Relaxed structures: monolayer Bi2Se3 on Au(111)

The learned potential PET-MAD placed the sheet on the contact. DFT then relaxed the sheet and the contact's outer planes.

The sheet on a slab of the contact (Au76Bi18Se27), relaxed in r2SCAN+rVV10:
121
Lattice="12.3884 0 0 -6.1942 10.7287 0 0 0 31.3173" pbc="T T F"
Au 0 0 7.149
Au 4.89 0.565 7.149
Au 9.78 1.129 7.149
Au 2.282 1.694 7.149
Au 7.172 2.259 7.149
Au -0.326 2.823 7.149
Au 4.564 3.388 7.149
Au 9.454 3.953 7.149
Au 1.956 4.517 7.149
Au 6.846 5.082 7.149
Au -0.652 5.647 7.149
Au 4.238 6.211 7.149
Au -3.26 6.776 7.149
Au 1.63 7.341 7.149
Au 6.52 7.905 7.149
Au -0.978 8.47 7.149
Au 3.912 9.035 7.149
Au -3.586 9.599 7.149
Au 1.304 10.164 7.149
Au 3.26 0.376 9.613
Au 8.15 0.941 9.613
Au 0.652 1.506 9.613
Au 5.542 2.07 9.613
Au 10.432 2.635 9.613
Au 2.934 3.2 9.613
Au 7.824 3.764 9.613
Au 0.326 4.329 9.613
Au 5.216 4.894 9.613
Au -2.282 5.458 9.613
Au 2.608 6.023 9.613
Au 7.498 6.588 9.613
Au 0 7.152 9.613
Au 4.89 7.717 9.613
Au -2.608 8.282 9.613
Au 2.282 8.847 9.613
Au -5.216 9.411 9.613
Au -0.326 9.976 9.613
Au 4.564 10.54 9.613
Au 1.63 0.188 12.01
Au 6.52 0.753 12.01
Au 11.41 1.318 12.01
Au 3.912 1.882 12.01
Au 8.802 2.447 12.01
Au 1.304 3.012 12.01
Au 6.194 3.576 12.01
Au -1.304 4.141 12.01
Au 3.586 4.706 12.01
Au 8.476 5.27 12.01
Au 0.978 5.835 12.01
Au 5.868 6.4 12.01
Au -1.63 6.964 12.01
Au 3.26 7.529 12.01
Au -4.238 8.094 12.01
Au 0.652 8.658 12.01
Au 5.542 9.223 12.01
Au -1.956 9.788 12.01
Au 2.934 10.352 12.01
Au 4.89 0.562 14.443
Au -0.333 2.822 14.441
Au 6.845 5.084 14.435
Au -0.654 5.647 14.434
Au 4.239 6.215 14.442
Au -3.262 6.775 14.434
Au -3.59 9.598 14.44
Au 9.771 1.126 14.453
Au 2.275 1.7 14.469
Au 7.166 2.268 14.453
Au 4.558 3.381 14.48
Au 9.457 3.949 14.481
Au 1.959 4.521 14.478
Au 1.621 7.335 14.459
Au 6.51 7.904 14.484
Au -0.982 8.479 14.485
Au 3.907 9.043 14.455
Au 1.307 10.161 14.467
Au -6.188 10.727 14.467
Se 2.991 0.691 17.212
Se 7.133 0.676 17.214
Se 11.265 0.672 17.214
Se 5.051 4.238 17.218
Se 9.203 4.247 17.237
Se 0.948 4.26 17.216
Se 2.99 7.833 17.214
Se 7.107 7.83 17.231
Se -1.13 7.856 17.23
Bi 0.935 1.869 18.819
Bi 5.06 1.87 18.82
Bi 9.192 1.861 18.823
Bi -1.124 5.446 18.826
Bi 2.994 5.447 18.821
Bi 7.116 5.446 18.829
Bi -3.196 9.036 18.825
Bi 0.939 9.028 18.826
Bi 5.055 9.027 18.825
Se -1.132 3.072 20.746
Se 3.001 3.063 20.747
Se 7.129 3.058 20.746
Se -3.199 6.64 20.737
Se -5.268 10.22 20.749
Se 0.937 6.642 20.753
Se 5.067 6.638 20.752
Se -1.138 10.21 20.751
Se 2.997 10.217 20.763
Bi 2.995 0.679 22.702
Bi 7.125 0.679 22.705
Bi 11.257 0.682 22.705
Bi 0.934 4.256 22.701
Bi 5.062 4.253 22.702
Bi 9.192 4.256 22.698
Bi -1.134 7.831 22.701
Bi 2.998 7.831 22.707
Bi 7.127 7.831 22.701
Se 0.933 1.874 24.256
Se 5.059 1.871 24.256
Se 9.188 1.875 24.255
Se -1.133 5.445 24.253
Se 3 5.445 24.256
Se 7.127 5.449 24.252
Se -3.196 9.023 24.254
Se 0.931 9.02 24.256
Se 5.066 9.027 24.256

The sheet on a slab of the contact (Au95Bi18Se27), relaxed in r2SCAN+rVV10:
140
Lattice="12.3884 0 0 -6.1942 10.7287 0 0 0 33.8069" pbc="T T F"
Au 1.63 0.188 7.156
Au 6.52 0.753 7.156
Au 11.41 1.318 7.156
Au 3.912 1.882 7.156
Au 8.802 2.447 7.156
Au 1.304 3.012 7.156
Au 6.194 3.576 7.156
Au -1.304 4.141 7.156
Au 3.586 4.706 7.156
Au 8.476 5.27 7.156
Au 0.978 5.835 7.156
Au 5.868 6.4 7.156
Au -1.63 6.964 7.156
Au 3.26 7.529 7.156
Au -4.238 8.094 7.156
Au 0.652 8.658 7.156
Au 5.542 9.223 7.156
Au -1.956 9.788 7.156
Au 2.934 10.352 7.156
Au 0 0 9.636
Au 4.89 0.565 9.636
Au 9.78 1.129 9.636
Au 2.282 1.694 9.636
Au 7.172 2.259 9.636
Au -0.326 2.823 9.636
Au 4.564 3.388 9.636
Au 9.454 3.953 9.636
Au 1.956 4.517 9.636
Au 6.846 5.082 9.636
Au -0.652 5.647 9.636
Au 4.238 6.211 9.636
Au -3.26 6.776 9.636
Au 1.63 7.341 9.636
Au 6.52 7.905 9.636
Au -0.978 8.47 9.636
Au 3.912 9.035 9.636
Au -3.586 9.599 9.636
Au 1.304 10.164 9.636
Au 3.26 0.376 12.063
Au 8.15 0.941 12.063
Au 0.652 1.506 12.063
Au 5.542 2.07 12.063
Au 10.432 2.635 12.063
Au 2.934 3.2 12.063
Au 7.824 3.764 12.063
Au 0.326 4.329 12.063
Au 5.216 4.894 12.063
Au -2.282 5.458 12.063
Au 2.608 6.023 12.063
Au 7.498 6.588 12.063
Au 0 7.152 12.063
Au 4.89 7.717 12.063
Au -2.608 8.282 12.063
Au 2.282 8.847 12.063
Au -5.216 9.411 12.063
Au -0.326 9.976 12.063
Au 4.564 10.54 12.063
Au 1.63 0.188 14.486
Au 6.52 0.753 14.486
Au 11.41 1.318 14.486
Au 3.912 1.882 14.486
Au 8.802 2.447 14.486
Au 1.304 3.012 14.486
Au 6.194 3.576 14.486
Au -1.304 4.141 14.486
Au 3.586 4.706 14.486
Au 8.476 5.27 14.486
Au 0.978 5.835 14.486
Au 5.868 6.4 14.486
Au -1.63 6.964 14.486
Au 3.26 7.529 14.486
Au -4.238 8.094 14.486
Au 0.652 8.658 14.486
Au 5.542 9.223 14.486
Au -1.956 9.788 14.486
Au 2.934 10.352 14.486
Au 4.892 0.561 16.932
Au 9.774 1.127 16.943
Au 7.17 2.268 16.946
Au -0.331 2.822 16.933
Au 6.848 5.084 16.924
Au -0.652 5.647 16.922
Au 4.242 6.213 16.931
Au -3.259 6.775 16.925
Au 3.911 9.042 16.947
Au -3.587 9.597 16.929
Au 2.278 1.7 16.965
Au 4.561 3.381 16.976
Au 9.46 3.949 16.984
Au 1.963 4.52 16.974
Au 1.623 7.334 16.953
Au 6.512 7.903 16.984
Au -0.979 8.479 16.983
Au 1.31 10.159 16.96
Au -6.185 10.725 16.961
Se 2.989 0.693 19.675
Se 7.134 0.679 19.675
Se 11.267 0.674 19.675
Se 5.053 4.238 19.683
Se 9.204 4.248 19.707
Se 0.95 4.262 19.68
Se 2.989 7.835 19.675
Se 7.107 7.83 19.699
Se -1.132 7.858 19.698
Bi 0.937 1.871 21.286
Bi 5.059 1.872 21.285
Bi 9.194 1.86 21.291
Bi -1.121 5.447 21.296
Bi 2.995 5.449 21.287
Bi 7.116 5.446 21.298
Bi -3.196 9.039 21.294
Bi 0.94 9.031 21.29
Bi 5.054 9.029 21.29
Se -1.133 3.074 23.214
Se 3.002 3.065 23.213
Se 7.129 3.058 23.214
Se -3.198 6.642 23.206
Se 0.939 6.644 23.219
Se 5.069 6.641 23.219
Se -5.269 10.223 23.217
Se -1.138 10.211 23.218
Se 2.997 10.219 23.23
Bi 2.996 0.682 25.17
Bi 7.126 0.681 25.172
Bi 11.257 0.684 25.172
Bi 0.935 4.258 25.169
Bi 5.064 4.256 25.169
Bi 9.193 4.258 25.168
Bi -1.133 7.833 25.169
Bi 2.999 7.833 25.173
Bi 7.127 7.834 25.169
Se 0.934 1.876 26.724
Se 5.059 1.873 26.724
Se 9.187 1.876 26.722
Se -1.132 5.446 26.721
Se 3.001 5.447 26.723
Se 7.127 5.452 26.721
Se -3.194 9.026 26.722
Se 0.932 9.022 26.723
Se 5.066 9.03 26.723
